Relaxed structures from a DFT study of the Σ31 (7-32)[11-2] symmetric tilt grain boundary in bcc Ta

They can include metastable forms and reference structures, such as a clean host or a free molecule. Learned potentials proposed many of the starting structures, and made any amorphous part.

One form of the boundary (Ta62), relaxed in r2SCAN:
62
Lattice="8.0951 0 0 1.3492 5.3118 0 0 0 26.4388" pbc="T T T"
Ta 5.059 3.984 0.159
Ta 7.754 4.854 0.624
Ta 1.011 0.383 0.959
Ta 3.733 1.232 1.396
Ta 6.397 2.116 1.901
Ta 1.012 2.971 2.23
Ta 3.77 3.803 2.623
Ta 6.416 4.714 3.232
Ta 7.747 0.253 3.486
Ta 2.447 1.002 3.824
Ta 5.081 1.964 4.563
Ta 7.788 2.807 4.742
Ta 2.496 3.567 4.907
Ta 4.999 4.563 6.028
Ta 6.367 0.02 6.096
Ta 1.069 0.852 6.169
Ta 7.042 2.676 7.441
Ta 1.744 3.507 7.368
Ta 4.325 1.907 7.509
Ta 1.822 0.911 8.629
Ta 7.113 0.151 8.795
Ta 5.756 4.62 8.974
Ta 3.122 3.658 9.713
Ta 8.422 2.909 10.05
Ta 5.742 2.058 10.305
Ta 3.095 1.147 10.914
Ta 0.337 0.315 11.307
Ta 7.072 4.772 11.635
Ta 4.408 3.888 12.14
Ta 1.686 3.039 12.577
Ta 7.08 2.199 12.913
Ta 4.385 1.328 13.378
Ta 1.69 0.457 13.843
Ta 8.433 4.929 14.179
Ta 5.711 4.079 14.616
Ta 3.047 3.196 15.121
Ta 8.432 2.341 15.449
Ta 5.675 1.509 15.842
Ta 3.028 0.598 16.451
Ta 1.697 5.059 16.706
Ta 6.997 4.309 17.043
Ta 4.363 3.348 17.782
Ta 1.657 2.504 17.961
Ta 6.948 1.745 18.127
Ta 4.445 0.749 19.247
Ta 3.077 5.292 19.315
Ta 8.375 4.46 19.388
Ta 7.701 1.804 20.587
Ta 2.403 2.636 20.66
Ta 5.12 3.405 20.728
Ta 7.623 4.401 21.849
Ta 2.331 5.16 22.014
Ta 3.688 0.692 22.193
Ta 6.323 1.653 22.932
Ta 1.023 2.403 23.27
Ta 3.703 3.254 23.524
Ta 6.349 4.164 24.134
Ta 9.107 4.997 24.527
Ta 2.372 0.54 24.855
Ta 5.037 1.423 25.36
Ta 7.759 2.273 25.797
Ta 2.365 3.113 26.132

One form of the boundary (Ta62), relaxed in r2SCAN:
62
Lattice="8.0951 0 0 1.3492 5.3118 0 0 0 26.4384" pbc="T T T"
Ta 7.095 3.196 0.051
Ta 1.664 4.079 0.555
Ta 4.386 4.929 0.992
Ta 5.738 0.457 1.328
Ta 0.337 1.328 1.793
Ta 3.032 2.198 2.258
Ta 5.733 3.039 2.594
Ta 8.455 3.888 3.031
Ta 3.024 4.772 3.536
Ta 4.385 0.315 3.864
Ta 7.142 1.147 4.257
Ta 1.694 2.058 4.866
Ta 4.374 2.909 5.121
Ta 7.169 3.658 5.459
Ta 1.708 4.62 6.197
Ta 3.065 0.151 6.376
Ta 5.869 0.911 6.542
Ta 8.371 1.907 7.662
Ta 2.992 2.676 7.73
Ta 5.789 3.507 7.804
Ta 5.114 0.851 9.002
Ta 2.317 0.02 9.075
Ta 9.046 4.563 9.143
Ta 6.543 3.567 10.264
Ta 3.74 2.807 10.43
Ta 1.034 1.964 10.608
Ta 6.495 1.002 11.347
Ta 3.699 0.253 11.685
Ta 2.368 4.714 11.939
Ta 7.817 3.803 12.548
Ta 5.059 2.971 12.942
Ta 2.35 2.116 13.27
Ta 7.781 1.233 13.775
Ta 5.059 0.383 14.212
Ta 3.707 4.854 14.547
Ta 1.012 3.984 15.012
Ta 6.412 3.113 15.477
Ta 3.711 2.273 15.813
Ta 0.989 1.423 16.25
Ta 6.42 0.54 16.755
Ta 5.059 4.997 17.083
Ta 2.302 4.164 17.476
Ta 7.751 3.254 18.085
Ta 5.071 2.403 18.34
Ta 2.275 1.653 18.678
Ta 7.736 0.692 19.417
Ta 6.379 5.16 19.595
Ta 3.576 4.401 19.761
Ta 6.452 2.636 20.95
Ta 1.073 3.405 20.881
Ta 3.656 1.805 21.023
Ta 4.33 4.461 22.221
Ta 7.127 5.292 22.294
Ta 0.399 0.749 22.363
Ta 2.901 1.745 23.483
Ta 5.704 2.504 23.649
Ta 8.411 3.348 23.827
Ta 2.95 4.309 24.566
Ta 5.745 5.059 24.904
Ta 7.076 0.598 25.158
Ta 1.627 1.508 25.768
Ta 4.385 2.341 26.161

One form of the boundary (Ta62), relaxed in r2SCAN:
62
Lattice="8.0951 0 0 1.3492 5.3118 0 0 0 26.4594" pbc="T T T"
Ta 9.398 5.143 0.278
Ta 2.651 0.683 0.652
Ta 5.348 1.554 1.111
Ta 8.053 2.413 1.54
Ta 2.663 3.252 1.927
Ta 5.384 4.137 2.361
Ta 8.067 5.009 2.807
Ta 1.313 0.528 3.17
Ta 4.016 1.376 3.659
Ta 6.707 2.275 4.081
Ta 1.331 3.054 4.419
Ta 4.068 3.941 4.739
Ta 6.659 4.893 5.366
Ta 7.966 0.359 5.642
Ta 2.746 0.896 6.329
Ta 5.493 2.289 6.823
Ta 8.194 3.026 6.901
Ta 2.818 3.553 7.027
Ta 0.294 0.569 8.293
Ta 6.967 5.136 8.31
Ta 4.312 4.454 8.974
Ta 1.488 3.314 9.455
Ta 6.779 2.581 9.611
Ta 4.085 1.726 9.86
Ta 1.41 0.822 10.714
Ta 6.795 0.015 10.942
Ta 5.501 4.466 11.381
Ta 2.805 3.58 11.858
Ta 8.132 2.766 12.233
Ta 5.444 1.882 12.59
Ta 2.765 1.022 13.107
Ta 0.046 0.169 13.508
Ta 6.794 4.628 13.882
Ta 4.096 3.758 14.341
Ta 1.391 2.898 14.77
Ta 6.782 2.059 15.157
Ta 4.06 1.175 15.59
Ta 1.377 0.303 16.037
Ta 8.131 4.784 16.4
Ta 5.429 3.936 16.889
Ta 2.738 3.036 17.311
Ta 8.113 2.258 17.648
Ta 5.376 1.371 17.969
Ta 2.786 0.419 18.596
Ta 1.478 4.953 18.872
Ta 6.699 4.416 19.559
Ta 1.25 2.286 20.131
Ta 3.951 3.023 20.053
Ta 6.626 1.759 20.257
Ta 2.477 0.175 21.54
Ta 9.15 4.742 21.523
Ta 5.133 0.858 22.204
Ta 7.957 1.998 22.684
Ta 2.665 2.731 22.841
Ta 5.36 3.586 23.09
Ta 8.035 4.49 23.944
Ta 2.65 5.297 24.172
Ta 3.944 0.846 24.61
Ta 6.64 1.732 25.088
Ta 1.312 2.545 25.463
Ta 4 3.43 25.819
Ta 6.68 4.289 26.336

The cleaved cell (Ta62, net moment 1.1 μB), relaxed in r2SCAN:
62
Lattice="8.0951 0 0 1.3492 5.3118 0 0 0 39.4388" pbc="T T F"
Ta 1.785 3.568 7.13
Ta 7.274 2.778 7.351
Ta 4.444 2.009 7.795
Ta 1.71 1.019 8.089
Ta 7.072 0.152 8.489
Ta 5.751 4.611 8.839
Ta 3.04 3.735 9.394
Ta 8.451 2.885 9.753
Ta 5.771 2.025 10.144
Ta 3.085 1.146 10.561
Ta 0.359 0.302 11.036
Ta 7.089 4.769 11.412
Ta 4.386 3.897 11.883
Ta 1.68 3.016 12.295
Ta 7.068 2.178 12.661
Ta 4.359 1.319 13.106
Ta 1.689 0.44 13.556
Ta 8.433 4.912 13.917
Ta 5.705 4.073 14.369
Ta 3.045 3.189 14.846
Ta 8.432 2.324 15.188
Ta 5.662 1.496 15.582
Ta 3.004 0.585 16.173
Ta 1.685 5.04 16.445
Ta 6.985 4.294 16.779
Ta 4.353 3.334 17.512
Ta 1.648 2.485 17.695
Ta 6.945 1.738 17.866
Ta 4.442 0.734 18.974
Ta 8.367 4.439 19.116
Ta 3.076 5.278 19.05
Ta 7.692 1.783 20.323
Ta 2.401 2.622 20.389
Ta 5.116 3.39 20.465
Ta 7.619 4.393 21.573
Ta 2.323 5.141 21.744
Ta 3.678 0.678 21.927
Ta 6.31 1.638 22.66
Ta 1.01 2.384 22.993
Ta 3.678 3.241 23.265
Ta 6.337 4.152 23.857
Ta 9.106 4.98 24.251
Ta 2.371 0.533 24.593
Ta 5.031 1.417 25.07
Ta 7.759 2.256 25.521
Ta 2.363 3.096 25.883
Ta 5.034 3.975 26.333
Ta 7.742 4.833 26.778
Ta 1.006 0.36 27.144
Ta 3.712 1.241 27.556
Ta 6.415 2.113 28.027
Ta 1.034 2.958 28.403
Ta 3.759 3.802 28.878
Ta 6.445 4.681 29.295
Ta 7.776 0.229 29.686
Ta 2.365 1.079 30.045
Ta 5.077 1.955 30.6
Ta 7.746 2.808 30.95
Ta 2.384 3.675 31.35
Ta 5.119 4.665 31.644
Ta 6.599 0.122 32.088
Ta 1.111 0.912 32.309
